Relaxed structures: Pnma GeSe(100) on 6H SiC(10-10)

5 cells of GeSe(100) on 2 of SiC(10-10), with [011] along [1-210]; the film is strained by +4.3% and +2.8% in the plane and −2.1% along its normal. The learned potential PET-MAD placed the film on the substrate, for up to three pairs of terminations. DFT then relaxed up to 6 Å on each side of the interface, with the rest of the substrate held and the rest of the film rigid, and the same atoms of each slab alone.

The interface (84 C, 50 Ge, 50 Se and 84 Si atoms), relaxed in r2SCAN+rVV10:
268
Lattice="6.1485 0 0 0 15.0858 0 0 0 60.48" pbc="T T F"
C 1.539 1.813 7.838
C 4.613 1.813 7.838
Si 1.536 0.103 7.909
Si 4.611 0.103 7.909
Si 0 2.552 8.48
Si 3.075 2.552 8.48
C 0.001 14.342 8.491
C 3.075 14.342 8.491
Si 3.072 12.49 8.589
Si 6.147 12.49 8.589
C 3.072 4.348 8.714
C 6.146 4.348 8.714
Si 1.535 5.103 9.327
Si 4.609 5.103 9.327
C 1.536 11.892 9.46
C 4.61 11.892 9.46
C 1.534 6.904 9.581
C 4.608 6.904 9.581
Si 1.535 10.034 9.601
Si 4.609 10.034 9.601
Si 3.071 7.5 10.299
Si 6.146 7.5 10.299
Si 0.001 0.03 10.373
Si 3.075 0.03 10.373
C 0.002 1.878 10.362
C 3.076 1.878 10.362
C 3.072 9.418 10.372
C 6.146 9.418 10.372
Si 1.538 2.534 11.218
Si 4.612 2.534 11.218
C 1.538 4.403 11.242
C 4.612 4.403 11.242
C 1.538 14.433 11.214
C 4.612 14.433 11.214
Si 1.536 12.566 11.258
Si 4.611 12.566 11.258
Si 0 5.029 12.102
Si 3.074 5.029 12.102
C 3.073 6.921 12.146
C 6.148 6.921 12.146
C -0.001 11.932 12.12
C 3.074 11.932 12.12
Si 3.073 10.047 12.166
Si 6.147 10.047 12.166
Si 1.537 0.019 13.017
Si 4.612 0.019 13.017
C 1.537 1.891 13.013
C 4.612 1.891 13.013
Si 1.536 7.52 13.007
Si 4.61 7.52 13.007
C 1.536 9.431 13.015
C 4.61 9.431 13.015
Si 0 2.519 13.899
Si 3.074 2.519 13.899
C 0 4.405 13.899
C 3.074 4.405 13.899
Si 0 12.574 13.899
Si 3.074 12.574 13.899
C 0 14.459 13.899
C 3.074 14.459 13.899
Si 1.537 5.031 14.787
Si 4.611 5.031 14.787
C 1.537 6.916 14.787
C 4.611 6.916 14.787
Si 1.537 10.062 14.787
Si 4.611 10.062 14.787
C 1.537 11.948 14.787
C 4.611 11.948 14.787
Si 0 0.004 15.674
Si 3.074 0.004 15.674
C 0 1.895 15.674
C 3.074 1.895 15.674
Si 0 7.547 15.674
Si 3.074 7.547 15.674
C 0 9.438 15.674
C 3.074 9.438 15.674
Si 1.537 2.519 16.562
Si 4.611 2.519 16.562
C 1.537 4.405 16.562
C 4.611 4.405 16.562
Si 1.537 12.574 16.562
Si 4.611 12.574 16.562
C 1.537 14.459 16.562
C 4.611 14.459 16.562
Si 0 5.031 17.449
Si 3.074 5.031 17.449
C 0 6.916 17.449
C 3.074 6.916 17.449
Si 0 10.062 17.449
Si 3.074 10.062 17.449
C 0 11.948 17.449
C 3.074 11.948 17.449
Si 1.537 0.004 18.337
Si 4.611 0.004 18.337
C 1.537 1.895 18.337
C 4.611 1.895 18.337
Si 1.537 7.547 18.337
Si 4.611 7.547 18.337
C 1.537 9.438 18.337
C 4.611 9.438 18.337
Si 0 2.519 19.224
Si 3.074 2.519 19.224
C 0 4.405 19.224
C 3.074 4.405 19.224
Si 0 12.574 19.224
Si 3.074 12.574 19.224
C 0 14.459 19.224
C 3.074 14.459 19.224
Si 1.537 5.031 20.111
Si 4.611 5.031 20.111
C 1.537 6.916 20.111
C 4.611 6.916 20.111
Si 1.537 10.062 20.111
Si 4.611 10.062 20.111
C 1.537 11.948 20.111
C 4.611 11.948 20.111
Si 3.063 0.004 21.019
Si 6.143 0.004 21.01
C 3.058 1.901 21.003
C 6.141 1.901 20.991
Si 0 7.547 20.997
Si 3.076 7.552 21.008
C 3.079 9.442 20.997
C 6.147 9.423 20.968
Si 1.519 2.513 21.895
Si 4.601 2.514 21.872
C 1.545 4.407 21.915
C 4.618 4.406 21.907
Si 1.553 12.588 21.876
Si 4.608 12.586 21.873
C 1.521 14.473 21.923
C 4.608 14.47 21.891
Si 0.003 10.057 22.726
C 0.012 11.924 22.681
Si 0.008 5.044 22.782
Si 3.09 5.026 22.803
C 0.002 6.92 22.801
C 3.086 6.912 22.81
Si 3.091 10.091 22.771
C 3.083 11.983 22.787
C 4.59 1.9 23.627
C 1.536 9.439 23.589
C 1.486 1.898 23.679
Si 1.545 7.573 23.667
Si 4.619 7.599 23.681
C 4.636 9.485 23.651
Si 4.601 15.077 23.696
Si 1.496 15.079 23.758
Si 0.017 12.547 24.407
Si 6.095 2.521 24.493
Si 3.05 2.438 24.594
C 0.023 4.406 24.604
C 3.099 4.374 24.642
Si 3.116 12.665 24.588
C 6.094 14.384 24.586
C 3.072 14.547 24.602
C 1.55 11.933 25.307
Si 1.571 10.072 25.354
C 4.677 12.052 25.403
Si 1.571 5.059 25.452
Si 4.641 5.068 25.452
C 1.543 6.915 25.517
C 4.629 6.924 25.496
Si 4.623 10.17 25.474
C 3.082 9.47 26.121
Si 3.089 7.712 26.233
C 0.034 9.483 26.226
Si 0.007 7.65 26.319
Ge 3.082 0.709 26.39
Ge 5.351 13.589 26.625
Se 5.643 1.715 26.683
Se 1.371 12.512 27.191
Ge 5.268 3.984 27.611
Se 1.618 4.13 27.642
Ge 0.484 10.096 28.113
Se 6.022 7.044 28.593
Ge 3.712 7.896 28.636
Se 4.026 10.305 28.848
Ge 4.892 14.822 29.083
Se 1.193 14.949 29.7
Se 4.575 3.631 29.827
Ge 2.344 4.636 30.188
Se 3.096 7.03 30.841
Se 4.223 13.081 30.883
Se 0.84 10.363 31.162
Ge 4.454 10.563 31.317
Ge 1.74 13.336 31.361
Ge 0.778 7.985 31.688
Ge 3.32 2.203 33.747
Ge 0.86 5.22 33.747
Ge 4.549 8.238 33.747
Ge 2.09 11.255 33.747
Ge 5.779 14.272 33.747
Se 0.797 2.663 34.064
Se 4.486 5.681 34.064
Se 2.027 8.698 34.064
Se 5.716 11.715 34.064
Se 3.257 14.732 34.064
Se 3.873 2.667 36.201
Se 1.413 5.684 36.201
Se 5.102 8.701 36.201
Se 2.643 11.718 36.201
Se 0.184 14.736 36.201
Ge 0.243 2.207 36.519
Ge 3.932 5.224 36.519
Ge 1.473 8.241 36.519
Ge 5.162 11.258 36.519
Ge 2.703 14.276 36.519
Ge 2.404 1.48 39.084
Ge 6.093 4.497 39.084
Ge 3.633 7.514 39.084
Ge 1.174 10.532 39.084
Ge 4.863 13.549 39.084
Se 4.928 1.016 39.399
Se 2.468 4.033 39.399
Se 0.009 7.05 39.399
Se 3.698 10.067 39.399
Se 1.239 13.085 39.399
Se 1.853 1.016 41.539
Se 5.542 4.033 41.539
Se 3.083 7.051 41.539
Se 0.623 10.068 41.539
Se 4.312 13.085 41.539
Ge 5.479 1.476 41.853
Ge 3.019 4.493 41.853
Ge 0.56 7.51 41.853
Ge 4.249 10.527 41.853
Ge 1.79 13.545 41.853
Ge 3.32 2.203 44.419
Ge 0.86 5.22 44.419
Ge 4.549 8.238 44.419
Ge 2.09 11.255 44.419
Ge 5.779 14.272 44.419
Se 0.797 2.663 44.736
Se 4.486 5.681 44.736
Se 2.027 8.698 44.736
Se 5.716 11.715 44.736
Se 3.257 14.732 44.736
Se 3.873 2.667 46.873
Se 1.413 5.684 46.873
Se 5.102 8.701 46.873
Se 2.643 11.718 46.873
Se 0.184 14.736 46.873
Ge 0.243 2.207 47.19
Ge 3.932 5.224 47.19
Ge 1.473 8.241 47.19
Ge 5.162 11.258 47.19
Ge 2.703 14.276 47.19
Ge 2.387 1.454 49.881
Ge 6.077 4.471 49.881
Ge 3.617 7.489 49.881
Ge 1.158 10.506 49.881
Ge 4.847 13.523 49.881
Se 4.92 1.005 50.143
Se 2.46 4.023 50.143
Se 0.001 7.04 50.143
Se 3.69 10.057 50.143
Se 1.231 13.074 50.143
Se 1.835 0.996 52.316
Se 5.524 4.013 52.316
Se 3.065 7.03 52.316
Se 0.605 10.047 52.316
Se 4.295 13.064 52.316
Ge 5.446 1.44 52.573
Ge 2.987 4.457 52.573
Ge 0.527 7.474 52.573
Ge 4.217 10.491 52.573
Ge 1.757 13.508 52.573

The strained slab of Pnma GeSe(100) alone (50 Ge and 50 Se atoms), relaxed in r2SCAN+rVV10:
100
Lattice="6.1485 0 0 0 15.0858 0 0 0 38.4" pbc="T T F"
Ge 2.421 1.472 7.127
Ge 6.11 4.49 7.128
Ge 3.653 7.507 7.13
Ge 1.193 10.522 7.129
Ge 4.882 13.541 7.128
Se 4.96 1.032 7.36
Se 2.501 4.049 7.36
Se 0.044 7.066 7.36
Se 3.733 10.084 7.359
Se 1.272 13.099 7.36
Se 1.897 1.042 9.56
Se 5.586 4.058 9.56
Se 3.128 7.077 9.562
Se 0.668 10.093 9.561
Se 4.356 13.11 9.56
Ge 5.505 1.48 9.811
Ge 3.046 4.498 9.811
Ge 0.588 7.514 9.811
Ge 4.276 10.532 9.811
Ge 1.816 13.55 9.811
Ge 3.358 2.235 12.477
Ge 0.899 5.252 12.477
Ge 4.588 8.269 12.477
Ge 2.129 11.286 12.477
Ge 5.818 14.304 12.477
Se 0.836 2.695 12.794
Se 4.525 5.713 12.794
Se 2.066 8.73 12.794
Se 5.755 11.747 12.794
Se 3.295 14.764 12.794
Se 3.911 2.699 14.931
Se 1.452 5.716 14.931
Se 5.141 8.733 14.931
Se 2.682 11.75 14.931
Se 0.222 14.767 14.931
Ge 0.282 2.239 15.248
Ge 3.971 5.256 15.248
Ge 1.512 8.273 15.248
Ge 5.201 11.29 15.248
Ge 2.741 14.307 15.248
Ge 2.442 1.512 17.814
Ge 6.131 4.529 17.814
Ge 3.672 7.546 17.814
Ge 1.213 10.563 17.814
Ge 4.902 13.581 17.814
Se 4.966 1.048 18.129
Se 2.507 4.065 18.129
Se 0.048 7.082 18.129
Se 3.737 10.099 18.129
Se 1.277 13.116 18.129
Se 1.891 1.048 20.268
Se 5.581 4.065 20.268
Se 3.121 7.082 20.268
Se 0.662 10.1 20.268
Se 4.351 13.117 20.268
Ge 5.517 1.508 20.583
Ge 3.058 4.525 20.583
Ge 0.599 7.542 20.583
Ge 4.288 10.559 20.583
Ge 1.828 13.576 20.583
Ge 3.358 2.235 23.149
Ge 0.899 5.252 23.149
Ge 4.588 8.269 23.149
Ge 2.129 11.286 23.149
Ge 5.818 14.304 23.149
Se 0.836 2.695 23.466
Se 4.525 5.713 23.466
Se 2.066 8.73 23.466
Se 5.755 11.747 23.466
Se 3.295 14.764 23.466
Se 3.911 2.699 25.602
Se 1.452 5.716 25.602
Se 5.141 8.733 25.602
Se 2.682 11.75 25.602
Se 0.222 14.767 25.602
Ge 0.282 2.239 25.92
Ge 3.971 5.256 25.92
Ge 1.512 8.273 25.92
Ge 5.201 11.29 25.92
Ge 2.741 14.307 25.92
Ge 2.426 1.486 28.611
Ge 6.115 4.503 28.611
Ge 3.656 7.52 28.611
Ge 1.196 10.537 28.611
Ge 4.885 13.555 28.611
Se 4.958 1.037 28.873
Se 2.499 4.054 28.873
Se 0.04 7.072 28.873
Se 3.729 10.089 28.873
Se 1.269 13.106 28.873
Se 1.874 1.027 31.046
Se 5.563 4.045 31.046
Se 3.103 7.062 31.046
Se 0.644 10.079 31.046
Se 4.333 13.096 31.046
Ge 5.485 1.472 31.302
Ge 3.026 4.489 31.302
Ge 0.566 7.506 31.302
Ge 4.255 10.523 31.302
Ge 1.796 13.54 31.302

The interface (84 C, 50 Ge, 50 Se and 84 Si atoms), relaxed in r2SCAN+rVV10:
268
Lattice="6.1485 0 0 0 15.0858 0 0 0 57.6" pbc="T T F"
Si 1.538 5.045 6.654
Si 4.612 5.045 6.654
C 1.537 11.921 6.677
C 4.611 11.921 6.677
C 1.533 6.829 6.794
C 4.607 6.829 6.794
Si 1.532 10.199 6.923
Si 4.606 10.199 6.923
Si 3.07 7.479 7.476
Si 6.144 7.479 7.476
C 3.069 9.378 7.51
C 6.144 9.378 7.51
C 0.001 1.846 7.689
C 3.075 1.846 7.689
Si 3.073 0.132 7.814
Si 6.147 0.132 7.814
Si 1.537 2.516 8.388
Si 4.612 2.516 8.388
Si 1.536 12.536 8.386
Si 4.611 12.536 8.386
C 1.537 14.413 8.416
C 4.611 14.413 8.416
C 1.538 4.379 8.457
C 4.613 4.379 8.457
Si 0.001 5.031 9.322
Si 3.075 5.031 9.322
C 3.073 6.912 9.333
C 6.147 6.912 9.333
Si 3.073 10.065 9.349
Si 6.147 10.065 9.349
C 3.073 11.944 9.326
C 6.148 11.944 9.326
Si 1.537 0.032 10.246
Si 4.611 0.032 10.246
C 1.537 1.903 10.236
C 4.611 1.903 10.236
Si 1.535 7.527 10.204
Si 4.609 7.527 10.204
C 1.536 9.428 10.207
C 4.61 9.428 10.207
Si -0.001 2.523 11.099
Si 3.074 2.523 11.099
C 0.001 4.409 11.106
C 3.075 4.409 11.106
Si 0 12.567 11.097
Si 3.074 12.567 11.097
C 0 14.45 11.096
C 3.074 14.45 11.096
Si 1.537 5.031 11.989
Si 4.611 5.031 11.989
C 1.537 6.916 11.989
C 4.611 6.916 11.989
Si 1.537 10.062 11.989
Si 4.611 10.062 11.989
C 1.537 11.948 11.989
C 4.611 11.948 11.989
Si 0 0.004 12.876
Si 3.074 0.004 12.876
C 0 1.895 12.876
C 3.074 1.895 12.876
Si 0 7.547 12.876
Si 3.074 7.547 12.876
C 0 9.438 12.876
C 3.074 9.438 12.876
Si 1.537 2.519 13.764
Si 4.611 2.519 13.764
C 1.537 4.405 13.764
C 4.611 4.405 13.764
Si 1.537 12.574 13.764
Si 4.611 12.574 13.764
C 1.537 14.459 13.764
C 4.611 14.459 13.764
Si 0 5.031 14.651
Si 3.074 5.031 14.651
C 0 6.916 14.651
C 3.074 6.916 14.651
Si 0 10.062 14.651
Si 3.074 10.062 14.651
C 0 11.948 14.651
C 3.074 11.948 14.651
Si 1.537 0.004 15.539
Si 4.611 0.004 15.539
C 1.537 1.895 15.539
C 4.611 1.895 15.539
Si 1.537 7.547 15.539
Si 4.611 7.547 15.539
C 1.537 9.438 15.539
C 4.611 9.438 15.539
Si 0 2.519 16.426
Si 3.074 2.519 16.426
C 0 4.405 16.426
C 3.074 4.405 16.426
Si 0 12.574 16.426
Si 3.074 12.574 16.426
C 0 14.459 16.426
C 3.074 14.459 16.426
Si 1.537 5.031 17.314
Si 4.611 5.031 17.314
C 1.537 6.916 17.314
C 4.611 6.916 17.314
Si 1.537 10.062 17.314
Si 4.611 10.062 17.314
C 1.537 11.948 17.314
C 4.611 11.948 17.314
Si 0 0.004 18.201
Si 3.074 0.004 18.201
C 0 1.895 18.201
C 3.074 1.895 18.201
Si 0 7.547 18.201
Si 3.074 7.547 18.201
C 0 9.438 18.201
C 3.074 9.438 18.201
Si 1.537 2.519 19.089
Si 4.611 2.519 19.089
C 1.537 4.405 19.089
C 4.611 4.405 19.089
Si 1.537 12.574 19.089
Si 4.611 12.574 19.089
C 1.537 14.459 19.089
C 4.611 14.459 19.089
Si 3.077 5.033 19.943
C 6.138 11.951 19.947
Si 6.145 5.028 20.015
C 3.069 6.914 19.994
C 6.135 6.91 20.008
Si 3.072 10.061 19.963
Si 6.13 10.059 19.973
C 3.079 11.942 19.96
C 1.533 9.432 20.81
C 1.541 1.896 20.883
C 4.636 1.895 20.879
Si 1.527 7.563 20.866
Si 4.597 7.571 20.887
C 4.589 9.446 20.873
Si 1.552 15.081 20.879
Si 4.632 15.083 20.876
Si 3.092 2.508 21.739
C 3.087 4.41 21.666
Si 0.003 12.574 21.703
Si 3.08 12.551 21.733
C 3.098 14.424 21.738
Si 0.012 2.534 21.785
C 0.022 14.473 21.795
C 0.002 4.423 21.868
C 1.527 11.934 22.517
Si 1.498 10.067 22.573
C 4.617 11.935 22.61
Si 4.533 5.048 22.688
Si 1.625 5.053 22.656
C 1.53 6.93 22.702
C 4.575 6.939 22.74
Si 4.604 10.076 22.694
C 0.007 9.463 23.434
C 3.108 1.705 23.512
Si 3.034 7.705 23.494
Si 6.135 7.689 23.476
C 3.01 9.53 23.519
Si 3.153 14.934 23.539
C 0.024 1.926 23.625
Si 0.043 15.069 23.621
C 2.263 4.294 24.232
Si 1.655 2.555 24.302
C 3.913 4.278 24.279
Si 1.279 12.397 24.316
Si 5.089 12.523 24.308
Si 4.541 2.523 24.367
C 1.616 14.313 24.412
C 4.678 14.347 24.451
Ge 2.148 10.279 25.36
Se 2.848 7.223 25.877
Ge 3.009 4.753 26.037
Ge 0.282 7.07 25.981
Se 4.201 11.54 26.223
Se 1.888 14.617 26.361
Ge 4.554 14.407 26.495
Ge 2.149 2.103 26.649
Se 4.617 1.944 26.673
Se 0.024 4.938 26.954
Se 5.849 8.294 28.074
Ge 3.299 7.939 28.472
Ge 5.149 10.725 28.499
Se 1.26 11.561 28.666
Se 1.334 2.397 28.91
Se 3.313 5.648 29.177
Ge 0.677 13.832 29.215
Ge 0.9 5.015 29.324
Se 3.105 14.301 29.379
Ge 3.582 1.546 29.773
Ge 2.413 1.531 32.095
Ge 4.872 4.548 32.095
Ge 1.183 7.565 32.095
Ge 3.643 10.583 32.095
Ge 6.102 13.6 32.095
Se 6.039 1.071 32.413
Se 2.35 4.088 32.413
Se 4.809 7.105 32.413
Se 1.12 10.122 32.413
Se 3.58 13.139 32.413
Se 2.966 1.067 34.549
Se 5.426 4.085 34.549
Se 1.736 7.102 34.549
Se 4.196 10.119 34.549
Se 0.507 13.136 34.549
Ge 5.485 1.527 34.867
Ge 1.796 4.545 34.867
Ge 4.255 7.562 34.867
Ge 0.566 10.579 34.867
Ge 3.026 13.596 34.867
Ge 1.497 2.254 37.433
Ge 3.957 5.271 37.433
Ge 0.267 8.289 37.433
Ge 2.727 11.306 37.433
Ge 5.186 14.323 37.433
Se 4.021 2.718 37.747
Se 0.332 5.736 37.747
Se 2.791 8.753 37.747
Se 5.251 11.77 37.747
Se 1.562 14.787 37.747
Se 0.946 2.718 39.887
Se 3.406 5.735 39.887
Se 5.865 8.752 39.887
Se 2.176 11.77 39.887
Se 4.635 14.787 39.887
Ge 4.572 2.258 40.202
Ge 0.883 5.275 40.202
Ge 3.342 8.293 40.202
Ge 5.802 11.31 40.202
Ge 2.113 14.327 40.202
Ge 2.413 1.531 42.767
Ge 4.872 4.548 42.767
Ge 1.183 7.565 42.767
Ge 3.643 10.583 42.767
Ge 6.102 13.6 42.767
Se 6.039 1.071 43.084
Se 2.35 4.088 43.084
Se 4.809 7.105 43.084
Se 1.12 10.122 43.084
Se 3.58 13.139 43.084
Se 2.966 1.067 45.221
Se 5.426 4.085 45.221
Se 1.736 7.102 45.221
Se 4.196 10.119 45.221
Se 0.507 13.136 45.221
Ge 5.485 1.527 45.539
Ge 1.796 4.545 45.539
Ge 4.255 7.562 45.539
Ge 0.566 10.579 45.539
Ge 3.026 13.596 45.539
Ge 1.481 2.28 48.229
Ge 3.94 5.297 48.229
Ge 0.251 8.314 48.229
Ge 2.71 11.332 48.229
Ge 5.17 14.349 48.229
Se 4.013 2.729 48.491
Se 0.324 5.746 48.491
Se 2.783 8.763 48.491
Se 5.243 11.78 48.491
Se 1.554 14.797 48.491
Se 0.928 2.739 50.664
Se 3.388 5.756 50.664
Se 5.847 8.773 50.664
Se 2.158 11.79 50.664
Se 4.618 14.807 50.664
Ge 4.54 2.294 50.921
Ge 0.851 5.312 50.921
Ge 3.31 8.329 50.921
Ge 5.769 11.346 50.921
Ge 2.08 14.363 50.921

The interface (84 C, 50 Ge, 50 Se and 84 Si atoms), relaxed in r2SCAN+rVV10:
268
Lattice="6.1485 0 0 0 15.0858 0 0 0 60.48" pbc="T T F"
Si 3.066 12.787 7.766
Si 6.14 12.787 7.766
C 1.531 11.799 8.341
C 4.605 11.799 8.341
Si 1.53 9.98 8.587
Si 4.604 9.98 8.587
C 1.536 5.955 9.088
C 4.61 5.955 9.088
C 3.067 9.108 9.06
C 6.142 9.108 9.06
Si 0.001 0.016 9.295
Si 3.075 0.016 9.295
C 3.073 1.814 9.293
C 6.147 1.814 9.293
Si 3.071 7.008 9.316
Si 6.146 7.008 9.316
Si 1.535 2.582 9.898
Si 4.609 2.582 9.898
C 1.535 4.7 10.009
C 4.61 4.7 10.009
C 1.538 14.396 10.121
C 4.612 14.396 10.121
Si 1.537 12.525 10.18
Si 4.611 12.525 10.18
C 0 11.881 11.021
C 3.074 11.881 11.021
Si 3.073 5.052 11.096
Si 6.147 5.052 11.096
Si 3.074 9.995 11.057
Si 6.148 9.995 11.057
C 0.001 6.914 11.173
C 3.075 6.914 11.173
C 1.538 1.963 11.849
C 4.612 1.963 11.849
Si 1.538 0.061 11.893
Si 4.612 0.061 11.893
C 1.537 9.413 11.91
C 4.611 9.413 11.91
Si 1.537 7.526 11.97
Si 4.611 7.526 11.97
Si 0 2.513 12.775
Si 3.074 2.513 12.775
C 0 4.388 12.829
C 3.074 4.388 12.829
Si 0 12.585 12.821
Si 3.074 12.585 12.821
C 0.001 14.475 12.784
C 3.075 14.475 12.784
Si 1.537 5.031 13.704
Si 4.611 5.031 13.704
C 1.537 6.916 13.704
C 4.611 6.916 13.704
Si 1.537 10.062 13.704
Si 4.611 10.062 13.704
C 1.537 11.948 13.704
C 4.611 11.948 13.704
Si 0 0.004 14.591
Si 3.074 0.004 14.591
C 0 1.895 14.591
C 3.074 1.895 14.591
Si 0 7.547 14.591
Si 3.074 7.547 14.591
C 0 9.438 14.591
C 3.074 9.438 14.591
Si 1.537 2.519 15.479
Si 4.611 2.519 15.479
C 1.537 4.405 15.479
C 4.611 4.405 15.479
Si 1.537 12.574 15.479
Si 4.611 12.574 15.479
C 1.537 14.459 15.479
C 4.611 14.459 15.479
Si 0 5.031 16.366
Si 3.074 5.031 16.366
C 0 6.916 16.366
C 3.074 6.916 16.366
Si 0 10.062 16.366
Si 3.074 10.062 16.366
C 0 11.948 16.366
C 3.074 11.948 16.366
Si 1.537 0.004 17.254
Si 4.611 0.004 17.254
C 1.537 1.895 17.254
C 4.611 1.895 17.254
Si 1.537 7.547 17.254
Si 4.611 7.547 17.254
C 1.537 9.438 17.254
C 4.611 9.438 17.254
Si 0 2.519 18.141
Si 3.074 2.519 18.141
C 0 4.405 18.141
C 3.074 4.405 18.141
Si 0 12.574 18.141
Si 3.074 12.574 18.141
C 0 14.459 18.141
C 3.074 14.459 18.141
Si 1.537 5.031 19.029
Si 4.611 5.031 19.029
C 1.537 6.916 19.029
C 4.611 6.916 19.029
Si 1.537 10.062 19.029
Si 4.611 10.062 19.029
C 1.537 11.948 19.029
C 4.611 11.948 19.029
Si 0 0.004 19.916
Si 3.074 0.004 19.916
C 0 1.895 19.916
C 3.074 1.895 19.916
Si 0 7.547 19.916
Si 3.074 7.547 19.916
C 0 9.438 19.916
C 3.074 9.438 19.916
Si 1.537 2.519 20.804
Si 4.611 2.519 20.804
C 1.537 4.405 20.804
C 4.611 4.405 20.804
Si 1.537 12.574 20.804
Si 4.611 12.574 20.804
C 1.537 14.459 20.804
C 4.611 14.459 20.804
Si 0.002 5.039 21.663
Si 3.073 5.04 21.66
C 0.002 6.915 21.676
C 3.077 6.915 21.667
Si 3.076 10.083 21.72
Si 6.146 10.082 21.719
C 0.004 11.962 21.702
C 3.074 11.961 21.689
Si 1.546 7.562 22.542
Si 4.609 7.575 22.541
C 1.526 1.881 22.586
C 4.608 1.88 22.579
C 1.534 9.432 22.6
C 4.613 9.441 22.609
Si 1.538 15.062 22.594
Si 4.617 15.062 22.589
Si 3.068 2.509 23.44
C 0.003 4.393 23.423
C 3.072 4.384 23.417
Si 6.135 2.511 23.459
Si 3.09 12.547 23.542
C 0.005 14.464 23.496
C 3.081 14.455 23.471
Si 0 12.56 23.575
Si 4.606 5.041 24.24
Si 1.545 5.024 24.267
C 1.566 6.883 24.284
C 4.596 6.895 24.273
C 1.552 11.852 24.287
C 4.616 11.867 24.299
Si 1.526 10.008 24.445
Si 4.621 10.031 24.47
C 3.057 1.951 25.244
Si 0.006 7.422 25.158
Si 3.084 7.485 25.247
Si 3.104 15.073 25.249
C 6.109 1.946 25.289
C 0.006 9.291 25.333
C 3.077 9.369 25.332
Si 6.126 15.059 25.298
Si 1.512 2.594 26.091
Si 4.567 2.652 26.068
C 1.532 4.501 26.125
C 4.611 4.531 26.052
C 1.558 14.535 26.062
C 4.601 14.55 26.135
Si 6.143 5.446 26.662
Si 3.074 5.453 26.69
Ge 2.627 10.668 26.949
Ge 5.692 9.048 27.363
Ge 4.593 14.101 27.95
Se 1.742 14.189 27.876
Se 4.98 11.385 27.969
Ge 1.86 1.537 28.31
Se 1.896 8.646 28.329
Se 4.272 2.308 28.47
Ge 3.678 4.83 28.924
Se 5.911 5.761 28.994
Ge 4.93 11.287 30.548
Se 0.949 2.11 30.55
Se 1.421 11.465 30.616
Se 4.61 8.884 30.825
Ge 2.148 8.905 30.854
Se 2.854 5.459 31.026
Se 3.575 14.491 31.067
Ge 0.557 4.551 31.218
Ge 3.208 1.661 31.788
Ge 1.431 13.59 31.86
Ge 1.507 1.224 33.826
Ge 3.966 4.241 33.826
Ge 0.277 7.258 33.826
Ge 2.736 10.275 33.826
Ge 5.196 13.293 33.826
Se 5.133 0.763 34.143
Se 1.444 3.781 34.143
Se 3.903 6.798 34.143
Se 0.214 9.815 34.143
Se 2.673 12.832 34.143
Se 2.06 0.76 36.28
Se 4.519 3.777 36.28
Se 0.83 6.795 36.28
Se 3.289 9.812 36.28
Se 5.749 12.829 36.28
Ge 4.579 1.22 36.598
Ge 0.89 4.237 36.598
Ge 3.349 7.254 36.598
Ge 5.808 10.272 36.598
Ge 2.119 13.289 36.598
Ge 0.591 1.947 39.163
Ge 3.05 4.964 39.163
Ge 5.51 7.981 39.163
Ge 1.82 10.998 39.163
Ge 4.28 14.016 39.163
Se 3.115 2.411 39.478
Se 5.574 5.428 39.478
Se 1.885 8.445 39.478
Se 4.345 11.463 39.478
Se 0.655 14.48 39.478
Se 0.04 2.411 41.618
Se 2.499 5.428 41.618
Se 4.959 8.445 41.618
Se 1.27 11.462 41.618
Se 3.729 14.479 41.618
Ge 3.666 1.951 41.932
Ge 6.125 4.968 41.932
Ge 2.436 7.985 41.932
Ge 4.895 11.002 41.932
Ge 1.206 14.02 41.932
Ge 1.507 1.224 44.498
Ge 3.966 4.241 44.498
Ge 0.277 7.258 44.498
Ge 2.736 10.275 44.498
Ge 5.196 13.293 44.498
Se 5.133 0.763 44.815
Se 1.444 3.781 44.815
Se 3.903 6.798 44.815
Se 0.214 9.815 44.815
Se 2.673 12.832 44.815
Se 2.06 0.76 46.952
Se 4.519 3.777 46.952
Se 0.83 6.795 46.952
Se 3.289 9.812 46.952
Se 5.749 12.829 46.952
Ge 4.579 1.22 47.27
Ge 0.89 4.237 47.27
Ge 3.349 7.254 47.27
Ge 5.808 10.272 47.27
Ge 2.119 13.289 47.27
Ge 0.574 1.973 49.96
Ge 3.034 4.99 49.96
Ge 5.493 8.007 49.96
Ge 1.804 11.024 49.96
Ge 4.263 14.041 49.96
Se 3.107 2.422 50.222
Se 5.566 5.439 50.222
Se 1.877 8.456 50.222
Se 4.336 11.473 50.222
Se 0.647 14.49 50.222
Se 0.022 2.431 52.395
Se 2.482 5.449 52.395
Se 4.941 8.466 52.395
Se 1.252 11.483 52.395
Se 3.711 14.5 52.395
Ge 3.633 1.987 52.652
Ge 6.093 5.004 52.652
Ge 2.404 8.021 52.652
Ge 4.863 11.039 52.652
Ge 1.174 14.056 52.652
